Relaxed structures: Fm-3m AgBr(111) on F-43m InP(111)A

4 cells of AgBr(111) on 4 of InP(111)A, with [1-10] along [10-1]; the film is strained by +2.5% and +2.5% in the plane and −4.3% along its normal. The learned potential PET-MAD placed the film on the substrate, for up to three pairs of terminations. DFT then relaxed up to 6 Å on each side of the interface, with the rest of the substrate held and the rest of the film rigid, and the same atoms of each slab alone.

The interface (28 Ag, 28 Br, 28 In and 28 P atoms), relaxed in r2SCAN+rVV10:
112
Lattice="8.3241 0 0 4.162 7.2089 0 0 0 57.6" pbc="T T F"
In 2.091 1.188 6.57
P 10.403 6.005 7.648
P 4.055 2.339 7.865
P 8.444 2.329 7.857
P 6.247 6.135 7.869
In 6.249 3.601 8.382
In 10.407 3.769 8.791
In 8.472 7.127 8.797
In 12.339 7.119 8.793
P 6.243 3.603 11.077
P 2.084 3.61 11.321
P 4.159 7.205 11.32
P 8.328 7.207 11.322
In 2.081 1.202 12.09
In 6.243 1.202 12.09
In 4.162 4.806 12.09
In 8.324 4.806 12.09
P 2.081 1.202 14.638
P 6.243 1.202 14.638
P 4.162 4.806 14.638
P 8.324 4.806 14.638
In 4.162 2.403 15.488
In 8.324 2.403 15.488
In 6.243 6.007 15.488
In 10.405 6.007 15.488
P 4.162 2.403 18.037
P 8.324 2.403 18.037
P 6.243 6.007 18.037
P 10.405 6.007 18.037
In 0 0 18.886
In 4.162 0 18.886
In 2.081 3.604 18.886
In 6.243 3.604 18.886
P 0 0 21.435
P 4.162 0 21.435
P 2.081 3.604 21.435
P 6.243 3.604 21.435
In 2.081 1.202 22.285
In 6.243 1.202 22.285
In 4.162 4.806 22.285
In 8.324 4.806 22.285
P 2.08 1.219 24.836
P 6.264 1.196 24.835
P 4.157 4.812 24.837
P 8.307 4.826 24.823
In 4.179 2.401 25.65
In 8.328 2.432 25.691
In 6.226 6.027 25.683
In 10.389 5.998 25.696
P 8.402 2.281 28.223
P 4.189 2.398 28.231
P 10.554 6.011 28.23
P 6.323 5.967 28.272
Ag 4.262 7.152 28.641
In 6.369 3.533 28.8
In 10.373 3.628 28.849
In 8.455 7.151 28.794
Ag 5.815 6.317 30.804
Br 4.136 0.107 31.594
Br 6.165 3.642 31.589
Br 10.342 3.658 31.585
Br 7.846 0.286 31.781
Ag 1.838 1.266 33.036
Ag 4.004 5.012 33.043
Ag 8.252 4.886 33.107
Ag 5.991 1.395 33.474
Br 3.909 2.579 34.746
Br 6.076 6.133 34.716
Br 8.177 2.582 34.826
Br 10.202 6.102 34.831
Ag 3.967 0.137 36.363
Ag 8.129 0.137 36.363
Ag 6.048 3.742 36.363
Ag 10.21 3.742 36.363
Br 1.886 1.339 37.949
Br 6.048 1.339 37.949
Br 3.967 4.943 37.949
Br 8.129 4.943 37.949
Ag 3.967 2.54 39.535
Ag 8.129 2.54 39.535
Ag 6.048 6.145 39.535
Ag 10.21 6.145 39.535
Br 3.967 0.137 41.121
Br 8.129 0.137 41.121
Br 6.048 3.742 41.121
Br 10.21 3.742 41.121
Ag 1.886 1.339 42.707
Ag 6.048 1.339 42.707
Ag 3.967 4.943 42.707
Ag 8.129 4.943 42.707
Br 3.967 2.54 44.293
Br 8.129 2.54 44.293
Br 6.048 6.145 44.293
Br 10.21 6.145 44.293
Ag 3.967 0.137 45.879
Ag 8.129 0.137 45.879
Ag 6.048 3.742 45.879
Ag 10.21 3.742 45.879
Br 1.887 1.342 47.429
Br 6.049 1.342 47.429
Br 3.976 4.947 47.52
Br 8.138 4.947 47.52
Ag 3.96 2.471 49.074
Ag 8.122 2.471 49.074
Ag 6.037 6.26 49.256
Ag 10.199 6.26 49.256
Br 3.955 0.161 50.75
Br 8.117 0.161 50.75
Ag 3.941 4.796 50.812
Ag 8.104 4.796 50.812
Br 1.864 3.19 51.008
Br 6.026 3.19 51.008

The strained slab of Fm-3m AgBr(111) alone (28 Ag and 28 Br atoms), relaxed in r2SCAN+rVV10:
56
Lattice="8.3241 0 0 4.162 7.2089 0 0 0 33.6" pbc="T T F"
Br 9.074 6.994 6.768
Br 2.423 4.047 7.136
Ag 3.963 2.059 7.158
Br 8.563 0.474 7.428
Br 6.417 3.754 7.5
Ag 6.76 6.526 7.918
Ag 6.209 1.262 8.897
Ag 8.641 4.556 8.873
Ag 4.215 5.185 8.866
Ag 1.855 1.864 9.063
Br 4.01 2.503 10.596
Br 10.211 6.121 10.569
Br 6.097 6.144 10.722
Br 8.095 2.516 10.785
Ag 4.003 0.138 12.261
Ag 8.165 0.138 12.261
Ag 6.084 3.742 12.261
Ag 10.246 3.742 12.261
Br 1.922 1.339 13.847
Br 6.084 1.339 13.847
Br 4.003 4.943 13.847
Br 8.165 4.943 13.847
Ag 4.003 2.54 15.433
Ag 8.165 2.54 15.433
Ag 6.084 6.145 15.433
Ag 10.246 6.145 15.433
Br 4.003 0.138 17.019
Br 8.165 0.138 17.019
Br 6.084 3.742 17.019
Br 10.246 3.742 17.019
Ag 1.922 1.339 18.605
Ag 6.084 1.339 18.605
Ag 4.003 4.943 18.605
Ag 8.165 4.943 18.605
Br 4.003 2.54 20.191
Br 8.165 2.54 20.191
Br 6.084 6.145 20.191
Br 10.246 6.145 20.191
Ag 4.003 0.138 21.777
Ag 8.165 0.138 21.777
Ag 6.084 3.742 21.777
Ag 10.246 3.742 21.777
Br 1.923 1.342 23.326
Br 6.085 1.342 23.326
Br 4.012 4.947 23.418
Br 8.174 4.947 23.418
Ag 3.996 2.471 24.971
Ag 8.158 2.471 24.971
Ag 6.073 6.26 25.153
Ag 10.235 6.26 25.153
Br 3.992 0.161 26.648
Br 8.154 0.161 26.648
Ag 3.978 4.796 26.71
Ag 8.14 4.796 26.71
Br 1.9 3.191 26.906
Br 6.062 3.191 26.906

The interface (28 Ag, 28 Br, 28 In and 28 P atoms), relaxed in r2SCAN+rVV10:
112
Lattice="8.3241 0 0 4.162 7.2089 0 0 0 60.48" pbc="T T F"
P 4.209 2.432 7.413
P 8.28 2.431 7.41
P 6.242 5.951 7.41
In 0.385 0.223 8.511
In 3.786 0.215 8.504
In 2.081 3.165 8.51
In 6.245 3.604 8.486
P 6.245 3.603 11.048
P 10.407 3.626 11.02
P 8.344 7.197 11.019
P 12.468 7.197 11.021
In 2.082 1.201 11.886
In 6.243 1.217 11.871
In 4.178 4.798 11.871
In 8.311 4.798 11.871
P 2.081 1.202 14.427
P 6.243 1.202 14.427
P 4.162 4.806 14.427
P 8.324 4.806 14.427
In 4.162 2.403 15.276
In 8.324 2.403 15.276
In 6.243 6.007 15.276
In 10.405 6.007 15.276
P 4.162 2.403 17.825
P 8.324 2.403 17.825
P 6.243 6.007 17.825
P 10.405 6.007 17.825
In 0 0 18.675
In 4.162 0 18.675
In 2.081 3.604 18.675
In 6.243 3.604 18.675
P 0 0 21.223
P 4.162 0 21.223
P 2.081 3.604 21.223
P 6.243 3.604 21.223
In 2.081 1.202 22.073
In 6.243 1.202 22.073
In 4.162 4.806 22.073
In 8.324 4.806 22.073
P 2.081 1.202 24.622
P 6.243 1.202 24.622
P 4.162 4.806 24.622
P 8.324 4.806 24.622
In 4.162 2.382 25.459
In 8.324 2.397 25.453
In 6.255 6.017 25.489
In 10.391 6.019 25.504
P 4.145 2.275 28.005
P 8.32 2.368 27.996
P 6.276 6.063 28.043
P 10.335 6.087 28.071
In 2.105 3.633 28.611
In 6.198 3.612 28.607
In 4.144 7.177 28.955
In 8.274 7.171 29.309
Br 2.43 3.45 31.211
Br 6.213 3.467 31.242
P 0.255 0.042 31.44
Ag 4.663 0.883 31.862
Ag 6.64 6.295 31.934
Ag 8.52 2.296 32.411
Ag 10.791 6.064 32.359
Br 8.542 4.985 33.709
Br 2.416 1.298 34.134
Br 6.288 1.365 34.14
Br 4.352 4.931 34.161
Ag 0.211 0.14 35.496
Ag 2.287 3.696 35.589
Ag 6.422 3.741 35.621
Ag 4.346 0.011 35.692
Br 4.347 2.484 37.214
Br 8.509 2.484 37.214
Br 6.428 6.088 37.214
Br 10.59 6.088 37.214
Ag 2.266 1.282 38.799
Ag 6.428 1.282 38.799
Ag 4.347 4.887 38.799
Ag 8.509 4.887 38.799
Br 0.185 0.081 40.385
Br 4.347 0.081 40.385
Br 2.266 3.686 40.385
Br 6.428 3.686 40.385
Ag 4.347 2.484 41.971
Ag 8.509 2.484 41.971
Ag 6.428 6.088 41.971
Ag 10.59 6.088 41.971
Br 2.266 1.282 43.557
Br 6.428 1.282 43.557
Br 4.347 4.887 43.557
Br 8.509 4.887 43.557
Ag 0.185 0.081 45.143
Ag 4.347 0.081 45.143
Ag 2.266 3.686 45.143
Ag 6.428 3.686 45.143
Br 4.347 2.484 46.729
Br 8.509 2.484 46.729
Br 6.428 6.088 46.729
Br 10.59 6.088 46.729
Ag 2.265 1.189 48.345
Ag 6.428 1.189 48.345
Ag 4.345 4.999 48.361
Ag 8.507 4.999 48.361
Br 2.265 3.683 49.679
Br 6.427 3.683 49.679
Br 0.175 0.214 50.268
Br 4.337 0.214 50.268
Ag 4.348 2.598 51.414
Ag 8.51 2.598 51.414
Ag 6.449 5.744 51.636
Ag 10.611 5.744 51.636
Br 4.372 4.614 53.022
Br 8.534 4.614 53.022

The strained slab of Fm-3m AgBr(111) alone (28 Ag and 28 Br atoms), relaxed in r2SCAN+rVV10:
56
Lattice="8.3241 0 0 4.162 7.2089 0 0 0 35.84" pbc="T T F"
Br 5.585 4.239 6.773
Br 9.748 4.232 6.773
Ag 3.492 3.206 8.165
Ag 7.649 3.206 8.161
Ag 6.355 5.977 8.56
Ag 10.51 5.97 8.558
Br 2.569 1.136 9.723
Br 6.731 1.129 9.717
Br 4.335 4.861 10.32
Br 8.495 4.859 10.322
Ag 0.363 0.183 11.594
Ag 4.543 0.19 11.583
Ag 2.263 3.538 11.614
Ag 6.423 3.557 11.642
Br 4.374 2.478 13.258
Br 8.536 2.478 13.258
Br 6.455 6.082 13.258
Br 10.617 6.082 13.258
Ag 2.293 1.276 14.844
Ag 6.455 1.276 14.844
Ag 4.374 4.881 14.844
Ag 8.536 4.881 14.844
Br 0.212 0.075 16.43
Br 4.374 0.075 16.43
Br 2.293 3.679 16.43
Br 6.455 3.679 16.43
Ag 4.374 2.478 18.016
Ag 8.536 2.478 18.016
Ag 6.455 6.082 18.016
Ag 10.617 6.082 18.016
Br 2.293 1.276 19.602
Br 6.455 1.276 19.602
Br 4.374 4.881 19.602
Br 8.536 4.881 19.602
Ag 0.212 0.075 21.188
Ag 4.374 0.075 21.188
Ag 2.293 3.679 21.188
Ag 6.455 3.679 21.188
Br 4.374 2.478 22.774
Br 8.536 2.478 22.774
Br 6.455 6.082 22.774
Br 10.617 6.082 22.774
Ag 2.293 1.183 24.39
Ag 6.455 1.183 24.39
Ag 4.372 4.993 24.406
Ag 8.534 4.993 24.406
Br 2.292 3.677 25.724
Br 6.454 3.677 25.724
Br 0.202 0.207 26.313
Br 4.364 0.207 26.313
Ag 4.375 2.592 27.459
Ag 8.537 2.592 27.459
Ag 6.476 5.738 27.681
Ag 10.638 5.738 27.681
Br 4.4 4.608 29.067
Br 8.562 4.608 29.067

The interface (28 Ag, 28 Br, 28 In and 28 P atoms), relaxed in r2SCAN+rVV10:
112
Lattice="8.3241 0 0 4.162 7.2089 0 0 0 60.48" pbc="T T F"
P 4.209 2.432 7.814
P 8.28 2.431 7.811
P 6.242 5.951 7.81
In 0.385 0.223 8.911
In 3.786 0.215 8.904
In 2.081 3.165 8.91
In 6.245 3.604 8.886
P 6.245 3.603 11.448
P 10.407 3.626 11.421
P 8.344 7.197 11.42
P 12.468 7.197 11.421
In 2.082 1.201 12.286
In 6.243 1.217 12.271
In 4.178 4.798 12.271
In 8.311 4.798 12.271
P 2.081 1.202 14.827
P 6.243 1.202 14.827
P 4.162 4.806 14.827
P 8.324 4.806 14.827
In 4.162 2.403 15.677
In 8.324 2.403 15.677
In 6.243 6.007 15.677
In 10.405 6.007 15.677
P 4.162 2.403 18.225
P 8.324 2.403 18.225
P 6.243 6.007 18.225
P 10.405 6.007 18.225
In 0 0 19.075
In 4.162 0 19.075
In 2.081 3.604 19.075
In 6.243 3.604 19.075
P 0 0 21.624
P 4.162 0 21.624
P 2.081 3.604 21.624
P 6.243 3.604 21.624
In 2.081 1.202 22.473
In 6.243 1.202 22.473
In 4.162 4.806 22.473
In 8.324 4.806 22.473
P 2.081 1.202 25.022
P 6.243 1.202 25.022
P 4.162 4.806 25.022
P 8.324 4.806 25.022
In 10.399 6.008 25.74
In 4.157 2.402 25.847
In 6.245 6.011 25.886
In 8.333 2.395 26.027
P 10.34 6.039 28.207
P 4.142 2.473 28.382
P 6.214 6.035 28.451
P 8.388 2.36 28.717
In 4.17 0.054 29.065
In 6.221 3.632 29.297
In 2.186 3.784 29.391
In 12.357 7.027 29.416
P 3.673 5.142 31.22
Br 4.983 0.197 31.528
Ag 5.581 3.848 31.958
Ag 9.773 4.612 32.175
Br 7.893 2.831 32.665
Br 6.263 6.435 33.332
Ag 3.564 5.797 33.639
Br 3.693 2.734 33.707
Ag 1.547 1.42 34.94
Ag 5.65 1.499 34.9
Ag 7.844 4.985 34.858
Br 7.573 0.025 35.914
Br 9.713 3.825 36.35
Br 5.741 3.886 36.544
Br 3.614 0.239 36.593
Ag 3.627 2.656 38.006
Ag 7.789 2.656 38.006
Ag 5.708 6.261 38.006
Ag 9.87 6.261 38.006
Br 1.546 1.455 39.592
Br 5.708 1.455 39.592
Br 3.627 5.059 39.592
Br 7.789 5.059 39.592
Ag 3.627 0.254 41.178
Ag 7.789 0.254 41.178
Ag 5.708 3.858 41.178
Ag 9.87 3.858 41.178
Br 3.627 2.656 42.764
Br 7.789 2.656 42.764
Br 5.708 6.261 42.764
Br 9.87 6.261 42.764
Ag 1.546 1.455 44.35
Ag 5.708 1.455 44.35
Ag 3.627 5.059 44.35
Ag 7.789 5.059 44.35
Br 3.627 0.254 45.936
Br 7.789 0.254 45.936
Br 5.708 3.858 45.936
Br 9.87 3.858 45.936
Ag 3.627 2.656 47.522
Ag 7.789 2.656 47.522
Ag 5.708 6.261 47.522
Ag 9.87 6.261 47.522
Br 1.547 1.452 49.072
Br 5.709 1.452 49.072
Br 3.636 5.055 49.163
Br 7.798 5.055 49.163
Ag 3.62 0.323 50.717
Ag 7.782 0.323 50.717
Ag 5.697 3.743 50.899
Ag 9.859 3.743 50.899
Br 3.616 2.633 52.394
Br 7.778 2.633 52.394
Ag 3.602 5.207 52.456
Ag 7.764 5.207 52.456
Br 5.686 6.812 52.652
Br 9.848 6.812 52.652
